Relaxed structures: amorphous SiO2/HfO2 with an oxide layer of 50% Pr and 50% Sc

Each slab has the added oxide between SiO2 below and HfO2 above. Learned potentials melted, quenched and relaxed it. DFT then relaxed only its middle, for up to 12 steps.

A slab (Hf24O108Pr4Sc4Si24), relaxed in r2SCAN:
164
Lattice="10.5 0 0 0 10.5 0 0 0 29" pbc="T T F"
O 4.413 2.258 5.206
O 3.94 5.146 5.256
O 2.058 3.404 5.395
O 4.41 7.723 5.511
O 5.436 10.142 5.598
O 2.868 0.084 5.667
Si 3.628 3.621 5.74
O 1.858 6.798 5.666
O 9.622 7.086 5.714
O 0.536 1.276 5.904
O 7.02 7.79 5.872
Si 4.308 0.776 5.955
Si 3.434 6.524 5.992
O 0.703 9.109 6.085
O 10.113 3.799 6.236
Si 5.616 8.594 6.161
Si 0.883 2.815 6.324
O 7.891 5.193 6.345
Si 0.564 7.515 6.342
Si 1.424 10.497 6.403
Si 8.194 6.815 6.466
Si 8.693 3.921 7.009
O 8.135 2.381 7.057
O 3.928 3.719 7.329
O 4.317 1.161 7.547
O 3.536 6.479 7.602
O 1.507 2.741 7.84
O 5.439 8.671 7.778
O 0.491 7.145 7.939
O 1.609 0.13 8.025
O 8.406 7.182 8.046
O 6.822 0.281 8.075
Si 7.302 1.797 8.341
Si 4.563 2.6 8.284
O 6.127 2.892 8.381
O 8.848 4.271 8.57
Si 1.221 1.483 8.828
Si 6.03 9.64 8.929
Si 9.74 7.282 8.985
Si 3.999 6.385 9.131
O 5.551 5.864 9.345
O 8.163 1.702 9.672
O 3.772 2.699 9.709
O 3.036 5.26 9.78
O 4.766 10.159 9.832
O 9.87 8.602 9.877
O 3.812 7.74 9.98
O 6.947 8.819 9.977
Si 9.029 4.559 10.126
O 0.674 1.334 10.231
O 9.638 6.109 10.166
Si 3.475 4.001 10.698
O 7.528 4.526 10.742
Si 6.134 5.336 10.784
O 10.107 3.654 10.869
Si 4.086 9.078 10.867
Pr 9.238 0.105 10.979
O 4.907 4.44 11.413
Si 6.735 8.271 11.537
O 2.237 3.709 11.646
O 2.733 9.518 11.55
O 6.518 6.645 11.691
O 5.252 8.792 11.993
Si 0.661 3.576 12.15
O 8.088 8.763 12.196
O 0.261 9.723 12.411
Pr 10.057 7.443 12.47
O 0.253 5.006 12.899
Si 1.773 9.499 12.898
O 0.53 2.335 13.082
O 1.656 8.009 13.561
O 2.372 0.162 13.843
O 5 0.756 14.329
O 9.171 6.328 14.38
Si 10.321 5.162 14.533
Pr 5.307 7.102 14.795
O 7.102 8.407 14.781
Si 3.743 10.399 14.786
O 3.714 8.796 15.008
O 9.91 3.777 15.187
O 1.111 5.797 15.211
Pr 1.426 2.207 15.389
O 6.846 2.775 15.604
O 10.1 0.884 15.811
Sc 5.02 2.214 15.863
O 3.439 3.521 15.851
Hf 1.911 7.571 15.872
O 10.382 8.402 15.924
Hf 8.383 7.609 15.967
O 3.274 0.687 16.121
Sc 8.63 2.393 16.118
O 6.744 6.274 16.328
O 3.612 6.469 16.263
O 1.92 8.998 17.348
Hf 10.384 10.017 17.306
Hf 3.143 4.788 17.427
O 8.329 9.037 17.449
O 1.282 3.698 17.492
O 8.691 3.84 17.676
O 5.161 4.27 17.748
O 1.479 6.349 17.714
O 8.836 6.428 17.738
O 8.438 1.138 17.759
O 5.146 1.37 17.775
O 5.068 9.202 17.77
O 1.441 0.944 17.852
Hf 6.997 5.066 17.989
Hf 3.371 10.419 18.109
Hf 10.384 5.096 18.229
Sc 6.792 10.362 18.234
O 10.353 8.904 19.084
O 3.203 3.626 19.182
Hf 1.462 2.396 19.281
Hf 5.07 2.704 19.319
Sc 1.682 7.738 19.3
Hf 8.651 7.86 19.3
Hf 8.601 2.397 19.355
Hf 4.998 7.894 19.379
O 6.893 3.652 19.503
O 6.739 6.396 19.494
O 3.532 6.454 19.519
O 10.345 3.692 19.631
O 6.904 8.913 19.624
O 3.291 9.017 19.601
O 3.346 1.189 19.727
O 6.818 1.163 19.805
O 10.266 1.189 19.811
O 10.308 6.397 19.802
O 1.58 2.311 21.41
O 5.082 2.308 21.408
O 8.582 2.308 21.408
O 1.581 7.561 21.418
O 5.08 7.559 21.413
O 8.586 7.558 21.416
O 1.583 5.035 21.61
O 5.082 5.035 21.609
O 8.585 5.033 21.608
O 1.583 10.284 21.607
O 5.084 10.283 21.605
O 8.587 10.282 21.608
Hf 3.333 0.898 21.893
Hf 6.836 0.896 21.892
Hf 10.335 0.898 21.895
Hf 3.333 6.149 21.901
Hf 6.834 6.147 21.899
Hf 10.333 6.149 21.902
Hf 1.582 3.562 22.996
Hf 5.082 3.559 22.994
Hf 8.583 3.559 22.994
Hf 1.583 8.814 23
Hf 5.084 8.812 22.997
Hf 8.585 8.811 22.999
O 3.335 2.267 23.364
O 6.833 2.267 23.362
O 10.33 2.266 23.367
O 3.332 4.707 23.424
O 6.833 4.707 23.422
O 10.333 4.707 23.424
O 3.339 7.518 23.373
O 6.831 7.519 23.367
O 10.331 7.516 23.376
O 3.333 9.96 23.42
O 6.835 9.96 23.419
O 10.336 9.958 23.423

A slab (Hf24O108Pr4Sc4Si24), relaxed in r2SCAN:
164
Lattice="10.5 0 0 0 10.5 0 0 0 29" pbc="T T F"
O 0.461 9.756 5.163
O 0.655 1.933 5.269
O 9.621 7.134 5.359
O 3.019 0.403 5.596
O 9.746 4.379 5.662
Si 1.363 0.512 5.773
O 8.379 9.39 5.847
Si 9.87 8.713 5.857
Si 10.28 2.947 6.253
Si 9.252 5.818 6.306
O 5.738 10.232 6.276
O 7.651 5.815 6.712
O 3.642 8.702 6.714
Si 4.124 10.233 6.654
O 8.962 2.128 6.792
O 4.944 6.432 6.79
Si 7.14 9.61 6.904
O 2.16 6.698 7.253
O 0.056 8.493 7.31
O 1.25 0.537 7.389
Si 3.674 7.267 7.425
Si 6.43 6.566 7.504
O 0.745 3.134 7.569
O 6.796 8.162 7.567
O 10.139 5.967 7.663
Si 0.728 7.141 7.905
O 7.773 0.113 8.017
O 4.055 0.388 8.147
Si 8.644 1.46 8.243
Si 0.999 1.764 8.426
O 10.062 1.343 9.047
O 6.143 5.999 9.026
O 3.961 7.389 9.02
O 2.191 9.449 9.283
Si 3.091 0.276 9.442
O 7.758 2.216 9.361
O 2.198 1.652 9.499
O 0.87 7.261 9.504
Si 5.146 6.939 10.043
Si 1.395 8.535 10.331
O 5.642 8.435 10.674
O 6.158 0.827 10.802
Si 7.673 1.397 10.776
O 3.855 10.471 10.827
O 0.224 9.47 10.873
O 8.4 10.447 10.927
O 4.619 5.943 11.208
Si 5.351 9.983 11.228
O 2.2 8.033 11.641
Si 9.366 9.439 11.703
O 8.819 7.904 11.801
O 8.29 2.405 11.865
O 2.751 4.029 11.957
O 8.74 5.088 11.971
Si 3.853 5.155 12.455
Si 8.987 3.624 12.701
O 0.277 6.402 12.71
Si 9.145 6.531 12.654
O 2.028 1.546 12.934
O 0.111 3.377 12.934
O 5.369 10.035 12.851
Si 1.803 3.127 12.982
Si 1.675 7.175 12.953
O 9.7 10.07 13.163
O 2.967 6.262 13.255
O 4.975 4.574 13.47
O 8.263 6.634 14.011
O 8.111 3.692 14.061
O 1.413 8.2 14.137
Pr 2.78 10.132 14.057
Sc 6.639 5.234 14.422
Si 5.976 10.287 14.377
O 2.266 3.634 14.474
O 7.469 9.612 14.481
Si 9.038 10.121 14.629
O 6.057 1.33 14.864
O 4.883 9.445 15.16
O 9.204 1.066 15.329
O 6.084 6.886 15.462
Pr 4.259 2.859 15.623
O 9.617 9 15.622
O 2.661 1.091 15.828
Pr 0.682 2.564 15.799
Sc 7.759 2.627 15.9
Hf 7.952 7.622 16.037
O 6.332 4.11 16.083
Sc 0.984 7.648 16.24
O 2.596 9.009 16.172
O 2.633 6.377 16.292
Sc 4.235 7.71 16.255
O 9.591 6.524 16.389
O 9.298 3.595 16.545
O 7.486 9.21 17.418
O 1.09 4.014 17.641
O 4.187 3.978 17.701
Hf 2.61 10.325 17.738
O 4.418 1.24 17.838
O 0.981 1.29 17.826
O 7.494 1.541 17.771
O 7.418 6.676 17.763
O 0.811 9.093 17.791
O 4.487 9.175 17.838
Pr 9.475 10.482 17.913
Hf 9.714 5.072 17.971
O 4.471 6.567 17.993
O 0.863 6.502 18.13
Hf 6.016 5.088 18.207
Hf 2.618 5.354 18.168
Hf 6.037 10.462 18.299
O 7.839 4.344 18.405
Hf 0.951 2.543 19.469
Hf 4.224 2.525 19.464
Hf 7.881 2.666 19.533
Hf 7.783 7.706 19.495
Hf 0.759 7.921 19.522
O 2.592 8.974 19.486
O 5.918 3.635 19.635
O 9.797 3.662 19.553
Hf 4.338 7.892 19.55
O 9.431 8.886 19.572
O 2.591 3.748 19.671
O 6.141 8.977 19.729
O 9.45 6.367 19.834
O 6.08 1.132 19.944
O 2.61 1.158 19.888
O 9.49 1.222 19.897
O 2.678 6.449 19.921
O 6.081 6.361 19.95
O 0.818 2.292 21.59
O 4.315 2.293 21.587
O 7.816 2.295 21.587
O 0.82 7.545 21.583
O 4.318 7.544 21.585
O 7.82 7.545 21.584
O 0.814 5.017 21.784
O 4.318 5.017 21.782
O 7.815 5.017 21.782
O 0.817 10.265 21.783
O 4.317 10.266 21.78
O 7.819 10.269 21.781
Hf 2.567 0.881 22.071
Hf 6.068 0.881 22.069
Hf 9.569 0.882 22.073
Hf 2.566 6.13 22.067
Hf 6.067 6.132 22.068
Hf 9.565 6.131 22.07
Hf 0.816 3.545 23.173
Hf 4.316 3.544 23.172
Hf 7.814 3.544 23.172
Hf 0.817 8.792 23.171
Hf 4.317 8.795 23.169
Hf 7.818 8.795 23.169
O 2.567 2.249 23.544
O 6.066 2.248 23.542
O 9.568 2.25 23.544
O 2.566 7.499 23.538
O 6.069 7.5 23.54
O 9.567 7.5 23.541
O 2.566 4.69 23.595
O 6.066 4.69 23.596
O 9.563 4.69 23.598
O 2.568 9.94 23.597
O 6.066 9.941 23.594
O 9.566 9.941 23.599

A slab (Hf24O108Pr4Sc4Si24), relaxed in r2SCAN:
164
Lattice="10.5 0 0 0 10.5 0 0 0 29" pbc="T T F"
O 3.448 8.718 5.184
O 0.634 7.739 5.339
O 6.03 9.548 5.314
O 8.596 8.468 5.672
O 4.009 0.845 5.78
O 7.993 0.663 5.945
Si 2.166 7.961 5.91
Si 4.506 9.771 5.895
O 9.42 3.087 6.064
O 2.666 6.396 6.136
Si 7.485 9.611 6.086
O 3.148 3.468 6.247
O 9.349 5.873 6.155
Si 9.773 7.464 6.228
O 10.472 0.589 6.33
Si 9.185 1.55 6.623
Si 3.411 1.947 6.843
Si 2.521 4.906 6.844
Si 9.834 4.478 6.869
O 0.948 4.583 7.018
O 1.863 9.152 7.024
Si 1.078 0.036 7.385
O 2.069 1.305 7.501
O 4.611 9.432 7.493
O 7.209 9.273 7.649
O 10.144 7.732 7.805
O 4.399 2.02 8.14
O 8.902 1.745 8.223
O 3.348 5.159 8.201
O 9.188 4.302 8.357
Si 5.838 8.989 8.447
O 5.714 4.638 8.645
Si 4.391 3.69 8.718
O 0.243 10.16 8.725
O 5.655 7.423 8.836
Si 0.031 8.565 9.143
Si 8.982 3.008 9.271
Si 5.558 6.024 9.574
O 1.388 8.006 9.896
O 5.907 9.707 9.89
O 10.236 2.887 10.239
O 9.337 8.219 10.231
O 4.025 3.468 10.282
O 7.797 3.467 10.27
O 4.128 6.036 10.351
O 6.734 5.886 10.671
O 3.725 0.082 10.872
O 1.792 1.787 10.93
O 1.761 4.509 10.91
Si 3.372 4.764 11.009
Si 5.341 0.046 11.174
O 6.066 1.472 11.212
Si 0.941 3.103 11.256
Si 7.723 4.758 11.278
O 9.14 5.641 11.412
Si 1.593 8.172 11.518
Si 9.323 7.284 11.563
Si 2.44 0.549 11.716
O 1.438 9.746 11.819
O 0.352 7.304 12.181
O 2.923 7.555 12.223
O 3.721 4.983 12.573
O 7.308 4.173 12.7
O 8.348 7.826 12.717
O 5.452 9.993 12.722
O 0.496 3.264 12.813
Sc 6.5 2.354 12.892
O 2.718 1.058 13.203
Si 3.248 6.366 13.294
Sc 0.134 5.128 13.583
O 1.844 6.003 14.047
O 4.875 2.247 14.079
Sc 4.368 0.267 14.2
Si 8.367 7.372 14.319
O 7.705 1.733 14.354
O 8.921 5.842 14.385
O 4.153 6.647 14.581
O 6.881 7.601 14.92
Pr 1.516 2.153 15.086
O 9.301 8.38 15.181
O 0.335 4.22 15.367
O 2.695 10.386 15.39
Pr 8.529 3.519 15.56
O 6.306 4.301 15.649
Pr 7.896 10.288 15.626
O 3.304 3.943 15.714
Sc 5.796 6.169 15.781
O 5.434 0.564 15.934
O 10.077 1.172 15.922
Hf 5.017 2.8 16.002
Hf 2.563 5.771 16.022
O 1.932 7.85 16.14
Si 2.442 9.32 16.525
O 4.075 6.385 17.193
Pr 10.236 7.716 17.413
O 3.778 2.045 17.476
O 6.446 2.241 17.603
O 9.11 5.636 17.576
O 6.574 6.474 17.648
O 3.745 9.299 17.578
O 9.05 9.793 17.626
O 1.298 9.852 17.602
O 1.402 5.694 17.702
O 1.176 2.567 17.817
O 9.075 2.724 17.756
O 6.405 9.438 17.864
Hf 10.283 0.94 18.026
Hf 5.168 0.644 18.09
Hf 10.4 4.241 18.295
Hf 5.188 7.795 18.294
Hf 2.662 2.476 19.252
Hf 7.62 2.624 19.334
O 3.622 4.23 19.274
Hf 7.765 5.949 19.281
O 8.831 7.753 19.314
Hf 2.62 5.899 19.408
Hf 2.396 9.465 19.436
Hf 7.866 9.537 19.365
O 3.691 0.632 19.538
O 8.894 0.875 19.531
O 3.691 7.675 19.613
O 8.991 4.277 19.725
O 1.162 7.817 19.673
O 1.12 0.705 19.751
O 6.38 0.783 19.776
O 6.487 4.295 19.769
O 1.172 4.302 19.858
O 6.39 7.752 19.877
O 2.299 2.522 21.459
O 7.549 2.512 21.46
O 2.301 6.01 21.454
O 7.551 6.014 21.457
O 2.301 9.513 21.458
O 7.552 9.508 21.459
O 10.275 6.014 21.647
O 5.024 2.511 21.653
O 10.272 2.516 21.65
O 5.026 6.011 21.65
O 5.025 9.511 21.65
O 10.277 9.517 21.653
Hf 0.889 0.767 21.943
Hf 6.14 0.761 21.944
Hf 0.892 4.265 21.94
Hf 6.14 4.263 21.943
Hf 0.892 7.763 21.938
Hf 6.144 7.761 21.943
Hf 3.555 2.513 23.041
Hf 8.806 2.513 23.043
Hf 3.556 6.011 23.039
Hf 8.809 6.012 23.04
Hf 3.557 9.51 23.041
Hf 8.807 9.511 23.042
O 2.263 0.769 23.412
O 7.512 0.762 23.413
O 2.264 4.269 23.416
O 7.515 4.266 23.413
O 2.265 7.762 23.41
O 7.516 7.763 23.417
O 4.703 0.76 23.466
O 9.953 0.764 23.468
O 4.706 4.262 23.467
O 9.956 4.264 23.466
O 4.705 7.761 23.467
O 9.957 7.762 23.463

A slab (Hf24O108Pr4Sc4Si24), relaxed in r2SCAN:
164
Lattice="10.5 0 0 0 10.5 0 0 0 29" pbc="T T F"
O 0.962 0.732 5.333
O 6.463 9.793 5.279
O 8.982 10.395 5.34
O 8.366 7.775 5.517
O 3.79 0.089 5.561
O 9.45 2.54 5.581
O 7.145 3.904 5.66
Si 9.97 1.032 5.94
O 9.337 5.275 5.89
Si 7.912 9.303 5.858
O 4.889 5.607 5.963
O 4.597 8.189 6.008
Si 5.062 9.721 6.117
Si 2.286 0.317 6.197
O 4.737 3.018 6.203
Si 8.681 3.822 6.228
Si 5.747 4.28 6.395
Si 9.066 6.73 6.572
Si 4.341 6.861 6.868
O 0.046 7.358 6.902
O 1.889 9.407 6.909
O 2.49 1.681 7.07
O 2.732 6.909 7.214
Si 3.699 2.698 7.393
Si 1.471 7.931 7.466
O 7.829 9.237 7.492
O 9.979 0.842 7.556
O 5.452 10.163 7.656
O 8.748 3.639 7.848
O 8.011 6.479 7.832
O 3.157 4.156 7.933
O 6.177 4.528 7.946
O 5.326 6.929 8.178
Si 6.807 9.943 8.546
O 4.516 2.015 8.612
O 0.675 4.201 8.572
Si 6.609 5.971 8.552
O 7.692 0.789 8.94
Si 9.315 0.813 9.008
O 1.099 7.987 9.044
Si 9.75 3.638 9.12
Si 2.236 4.271 9.23
O 9.84 2.151 9.726
O 10.082 10.112 9.73
O 6.652 9.116 9.912
Si 3.677 1.793 10.012
O 3.099 5.463 10.014
O 2.995 0.324 10.149
O 2.466 2.897 10.082
O 6.151 5.91 10.145
Si 0.19 8.693 10.17
O 9.294 4.483 10.421
Si 4.585 5.747 10.751
O 9.509 8.039 11.027
O 4.587 1.92 11.334
O 1.388 9.023 11.293
Si 2.513 10.201 11.568
O 4.814 4.466 11.682
O 4.182 6.975 11.724
Sc 7.504 8.734 11.699
Si 9.637 4.109 11.979
Si 5.202 3.045 12.323
O 0.745 4.154 12.348
O 3.722 9.5 12.364
O 1.71 0.709 12.53
O 9.336 2.613 12.534
O 8.235 10.358 12.46
O 6.693 2.666 12.678
O 8.787 5.206 12.801
Si 4.371 8.106 12.901
O 5.937 8.321 13.179
Pr 10.38 9.282 13.166
Sc 0.718 2.23 13.395
O 8.496 7.795 13.476
O 0.338 6.755 13.576
O 4.349 3.227 13.742
Hf 7.97 1.468 13.772
Si 9.28 6.396 13.766
Pr 2.163 5.326 13.851
O 3.462 7.585 14.174
O 10.045 0.864 14.296
O 1.64 3.201 14.891
O 6.074 1.641 15.029
Si 5.234 3.065 15.117
O 7.899 10.352 15.199
O 8.54 2.821 15.28
O 8.745 6.014 15.269
O 6.107 4.379 15.428
O 0.796 9.259 15.416
Pr 7.213 8.13 15.484
O 1.632 6.351 15.904
Sc 2.379 8.189 15.881
Hf 7.983 4.357 16.218
Hf 9.702 10.474 16.161
O 4.244 2.626 16.316
O 5.3 9.124 16.492
Hf 5.221 0.594 16.64
Sc 2.199 2.435 16.672
O 9.002 8.746 16.95
O 0.625 1.159 17.061
O 3.328 0.557 17.304
O 2.344 4.281 17.564
O 9.783 4.575 17.574
Hf 0.904 5.749 17.645
O 7.321 6.875 17.731
O 3.008 7.791 17.821
O 8.805 0.796 17.917
O 7.275 3.862 18.076
O 0.361 7.625 18.379
O 5.853 0.873 18.458
Pr 5.312 7.712 18.603
Hf 8.771 7.899 18.758
Hf 0.213 0.955 19.008
O 1.835 2.191 19.127
Hf 3.402 0.773 19.314
Hf 8.679 4.242 19.282
O 7.096 9.07 19.264
Hf 7.598 0.421 19.403
Hf 3.148 4.313 19.412
O 1.619 10.023 19.378
O 1.73 5.84 19.526
Hf 2.02 8.029 19.488
O 9.47 2.453 19.846
O 4.398 5.828 19.77
O 9.232 6.089 19.807
O 9.487 9.76 19.818
O 4.239 2.595 19.863
O 4.103 9.412 19.855
O 2.937 0.772 21.469
O 8.19 0.778 21.455
O 2.937 4.262 21.476
O 8.19 4.274 21.455
O 2.94 7.76 21.468
O 8.192 7.772 21.452
O 5.463 7.77 21.648
O 0.214 0.774 21.664
O 5.46 0.774 21.652
O 0.215 4.272 21.667
O 5.462 4.272 21.658
O 0.218 7.774 21.659
Hf 9.599 2.524 21.947
Hf 9.601 6.024 21.943
Hf 4.347 9.52 21.946
Hf 9.602 9.524 21.944
Hf 4.342 2.522 21.954
Hf 4.345 6.02 21.953
Hf 6.931 0.774 23.037
Hf 6.934 4.274 23.04
Hf 6.933 7.773 23.035
Hf 1.682 0.77 23.055
Hf 1.68 4.269 23.06
Hf 1.682 7.769 23.053
O 2.973 2.514 23.433
O 8.221 2.528 23.412
O 2.972 6.019 23.428
O 8.222 6.028 23.407
O 2.974 9.515 23.416
O 8.221 9.524 23.404
O 0.53 2.521 23.484
O 5.782 2.524 23.474
O 0.53 6.024 23.48
O 5.782 6.027 23.474
O 0.531 9.522 23.481
O 5.782 9.524 23.467

A slab (Hf24O108Pr4Sc4Si24), relaxed in r2SCAN:
164
Lattice="10.5 0 0 0 10.5 0 0 0 29" pbc="T T F"
O 3.967 4.629 5.121
O 3.258 1.998 5.357
O 1.226 3.705 5.413
O 4.621 7.228 5.454
Si 2.859 3.557 5.716
O 6.643 5.344 5.784
Si 5.016 5.669 5.868
O 6.356 9.007 6.119
O 9.648 1.973 6.185
O 9.304 4.615 6.164
O 8.404 7.239 6.222
O 3.869 9.921 6.173
O 8.76 9.915 6.346
Si 10.417 3.417 6.395
Si 4.815 8.59 6.388
Si 8.084 5.656 6.549
Si 3.644 0.997 6.603
Si 7.81 8.662 6.751
Si 8.967 0.831 7.134
O 5.014 1.647 7.192
O 2.965 3.715 7.328
O 4.716 5.544 7.446
O 2.458 1.23 7.745
O 7.546 1.38 7.692
O 0.539 3.223 7.914
O 4.599 8.04 7.918
O 2.336 6.853 8.102
O 8.011 5.58 8.178
Si 6.07 1.26 8.339
Si 2.073 2.758 8.28
Si 3.93 6.607 8.344
O 9.85 0.458 8.428
O 7.625 8.585 8.384
O 5.637 10.237 8.707
O 10.43 6.488 8.902
O 0.984 8.976 8.993
Si 1.251 7.386 9.234
Si 9.068 5.773 9.364
Si 6.637 9.234 9.526
Si 0.222 10.266 9.6
O 5.848 2.087 9.708
O 2.336 3.049 9.836
O 9.227 4.225 9.794
O 4.182 5.956 9.857
O 1.056 0.947 10.389
O 5.869 8.237 10.48
O 7.454 10.311 10.463
O 8.496 6.578 10.648
O 1.872 7.339 10.711
O 9.921 9.567 10.847
O 8.687 2.039 11.14
Si 1.505 2.385 11.08
Si 4.747 4.998 11.129
O 6.333 5.209 11.118
Si 5.145 1.885 11.176
Si 9.268 3.538 11.233
O 4.138 0.643 11.442
O 4.553 3.401 11.392
Pr 3.894 7.984 11.48
Si 7.747 0.846 11.638
O 0.316 3.36 11.568
Si 7.644 5.83 11.813
O 6.398 1.536 12.24
O 8.525 4.516 12.304
O 4.027 5.762 12.361
Si 10.006 9.677 12.44
O 2.294 2.308 12.462
O 8.583 0.009 12.819
O 7.309 6.844 12.989
O 0.959 10.074 13.002
Sc 2.86 0.569 13.058
O 9.748 8.333 13.349
O 3.218 8.834 13.691
Hf 7.819 8.358 14.172
Sc 1.187 8.255 14.343
O 5.857 9.028 14.296
Pr 3.073 5.066 14.454
O 3.833 1.031 14.665
O 1.054 6.282 14.777
Si 4.405 8.431 14.812
O 4.288 6.867 15.02
O 0.897 1.156 15.496
O 8.234 9.915 15.56
Pr 5.975 0.814 15.739
O 8.253 7.228 15.66
Sc 9.864 6.099 15.987
O 0.924 8.813 16.138
Hf 9.676 0.738 16.25
O 3.897 3.957 16.22
O 4.13 9.284 16.167
Sc 2.689 0.701 16.3
O 8.072 1.936 16.387
O 9.14 4.474 16.57
O 4.322 1.338 17.345
Pr 7.913 8.591 17.705
O 6.125 10.103 17.764
O 9.953 7.083 17.861
O 9.854 9.991 17.853
O 2.127 2.123 17.987
O 10.096 2.065 18.006
Hf 4.098 3.262 17.995
Hf 8.284 3.316 17.953
O 5.909 7.392 17.966
O 2.572 9.935 18.006
O 2.735 7.396 18.051
O 6.242 2.715 18.163
Hf 1.005 8.618 18.2
Hf 4.426 8.805 18.194
Si 0.912 3.119 18.722
O 2.106 4.348 18.753
O 7.726 5.074 18.952
O 10.174 4.21 19.063
O 4.586 4.985 19.157
Hf 6.153 0.976 19.382
Hf 2.826 6.092 19.534
Hf 6.149 6.19 19.523
Hf 2.702 0.748 19.579
Hf 9.614 0.666 19.617
Hf 9.536 6.049 19.555
O 7.871 10.235 19.601
O 4.474 10.147 19.722
O 0.906 10.036 19.826
O 8.091 2.213 19.916
O 0.922 7.115 19.947
O 4.287 2.171 19.99
O 4.404 7.429 20.044
O 7.963 7.357 19.992
O 0.967 2.185 20.096
O 2.681 0.972 21.667
O 6.178 0.974 21.665
O 9.677 0.972 21.662
O 2.681 6.222 21.666
O 6.174 6.223 21.667
O 9.679 6.221 21.663
O 2.682 3.499 21.858
O 6.176 3.5 21.86
O 9.681 3.497 21.858
O 2.682 8.749 21.859
O 9.679 8.749 21.858
O 6.177 8.751 21.857
Hf 0.931 2.383 22.146
Hf 4.429 2.382 22.15
Hf 7.928 2.383 22.147
Hf 0.929 7.634 22.144
Hf 4.429 7.632 22.148
Hf 7.928 7.634 22.147
Hf 2.681 4.969 23.249
Hf 9.681 4.969 23.246
Hf 2.682 10.218 23.25
Hf 6.18 10.219 23.249
Hf 9.68 10.222 23.247
Hf 6.178 4.968 23.251
O 0.925 1.014 23.619
O 4.433 1.013 23.625
O 7.931 1.013 23.622
O 0.926 6.263 23.616
O 4.429 6.262 23.623
O 7.931 6.26 23.617
O 0.932 3.821 23.673
O 4.428 3.818 23.68
O 7.929 3.819 23.673
O 0.932 9.073 23.671
O 4.43 9.07 23.676
O 7.928 9.071 23.673

A slab (Hf24O108Pr4Sc4Si24), relaxed in r2SCAN:
164
Lattice="10.5 0 0 0 10.5 0 0 0 30" pbc="T T F"
O 2.502 4.258 5.456
O 5.231 5.897 5.678
O 10.445 3.09 5.874
Si 3.899 4.96 6.105
O 7.493 2.953 6.299
O 7.966 6.501 6.334
O 4.702 3.563 6.433
Si 1.437 3.488 6.469
Si 9.06 3.06 6.814
Si 6.396 6.218 6.822
O 0.376 6.528 6.847
O 2.119 2.193 7.133
O 3.147 6.063 7.078
Si 6.14 3.351 7.182
Si 9.309 6.097 7.217
O 9.16 4.525 7.459
O 5.918 7.503 7.677
O 9.197 1.808 7.848
O 1.319 4.409 7.829
O 6.425 4.864 7.759
Si 1.668 5.991 7.768
O 5.834 2.175 8.252
O 5.696 10.062 8.416
O 3.481 0.656 8.498
Si 2.323 1.757 8.685
O 9.209 6.753 8.666
Si 6.169 8.598 8.837
Si 5.029 0.92 8.916
O 7.749 8.847 9.028
O 0.892 1.212 9.207
O 1.892 6.64 9.248
Si 9.854 1.72 9.33
Si 8.788 7.834 9.784
O 2.922 2.689 9.887
O 10.043 3.199 9.917
O 10.113 8.73 10.024
O 5.56 7.868 10.107
O 9.231 0.696 10.427
O 5.022 1.274 10.534
O 7.857 4.412 10.664
Si 1.396 6.284 10.739
O 10.408 5.663 10.771
Si 9.476 4.334 10.899
O 3.508 8.915 11.107
Si 10.084 9.964 11.063
Si 3.867 2.293 11.174
O 2.388 5.117 11.172
O 8.315 7.443 11.339
O 1.124 10.166 11.439
Si 4.758 7.963 11.477
O 4.414 3.696 11.798
O 1.572 7.524 11.816
Si 2.164 9.06 11.994
O 4.518 6.418 12.056
Si 7.627 3.833 12.247
O 3.1 1.481 12.342
Si 3.583 5.024 12.256
O 7.082 2.357 12.447
O 9.253 9.549 12.425
O 9.315 3.854 12.452
O 5.666 8.559 12.639
Si 8.942 7.939 12.841
O 6.89 5.008 13.035
Pr 6.862 0.219 13.07
O 10.1 7.049 13.405
Sc 6.284 6.719 13.544
O 2.574 9.625 13.451
O 2.887 5.061 13.672
Si 3.2 0.647 13.768
O 7.808 8.122 14.026
O 4.781 0.485 14.112
Sc 1.139 5.947 14.155
O 2.521 1.356 15.028
O 10.495 4.504 15.011
O 5.418 6.137 15.195
O 7.384 0.337 15.258
O 1.891 7.166 15.431
O 7.793 5.247 15.67
O 5.842 3.42 15.966
Si 6.216 4.964 16.078
Si 9.358 5.027 16.069
Sc 7.793 9.172 16.156
Pr 5.292 1.238 16.289
Pr 0.995 2.584 16.356
O 9.877 6.409 16.71
Pr 3.97 7.409 16.741
Hf 0.815 7.804 17.022
O 9.629 9.2 17.029
O 5.944 9.32 16.973
O 9.43 3.796 17.135
O 2.467 3.93 17.093
O 2.383 9.162 17.099
O 5.831 5.511 17.583
O 2.252 6.476 18.083
O 4.431 0.668 18.563
O 7.73 0.339 18.785
O 0.666 0.375 18.812
O 0.753 2.984 18.86
O 7.665 8.347 18.903
O 4.303 8.392 18.938
O 7.589 3.002 18.953
Hf 2.283 4.484 18.981
O 0.658 8.354 19.022
Sc 2.478 9.761 19.001
O 4.258 3.576 19.125
Hf 9.427 4.083 19.137
Hf 5.964 9.71 19.086
Hf 9.473 9.661 19.127
Hf 6.131 4.398 19.288
O 0.34 5.414 19.644
O 8.061 5.488 19.555
Hf 0.801 1.669 20.445
Hf 4.213 1.904 20.38
O 5.769 5.984 20.445
O 2.593 0.67 20.515
Hf 7.69 1.64 20.473
Hf 0.962 7.069 20.516
Hf 7.599 7.176 20.476
O 5.914 0.634 20.623
O 2.722 5.882 20.567
Hf 4.178 7.215 20.562
O 9.46 0.522 20.692
O 2.4 3.149 20.888
O 9.463 3.072 20.898
O 9.465 8.129 20.87
O 2.489 8.455 20.932
O 5.986 8.482 20.932
O 6.02 3.148 20.981
O 0.726 1.983 22.595
O 4.223 1.983 22.596
O 7.725 1.986 22.594
O 0.727 7.234 22.597
O 4.224 7.234 22.598
O 7.728 7.235 22.597
O 0.731 4.511 22.792
O 4.23 4.51 22.791
O 7.73 4.512 22.789
O 0.729 9.759 22.791
O 4.229 9.759 22.791
O 7.729 9.761 22.788
Hf 2.479 3.395 23.081
Hf 5.98 3.396 23.079
Hf 9.48 3.397 23.079
Hf 2.478 8.646 23.083
Hf 5.979 8.647 23.08
Hf 9.479 8.647 23.081
Hf 0.729 0.732 24.179
Hf 4.23 0.732 24.18
Hf 7.73 0.733 24.178
Hf 0.731 5.982 24.182
Hf 4.231 5.98 24.182
Hf 7.731 5.981 24.181
O 2.476 2.025 24.554
O 5.977 2.026 24.55
O 9.477 2.026 24.551
O 2.482 4.833 24.606
O 5.982 4.835 24.605
O 9.481 4.835 24.605
O 2.476 7.275 24.557
O 5.977 7.276 24.553
O 9.479 7.276 24.555
O 2.48 10.084 24.605
O 5.981 10.085 24.604
O 9.479 10.085 24.605
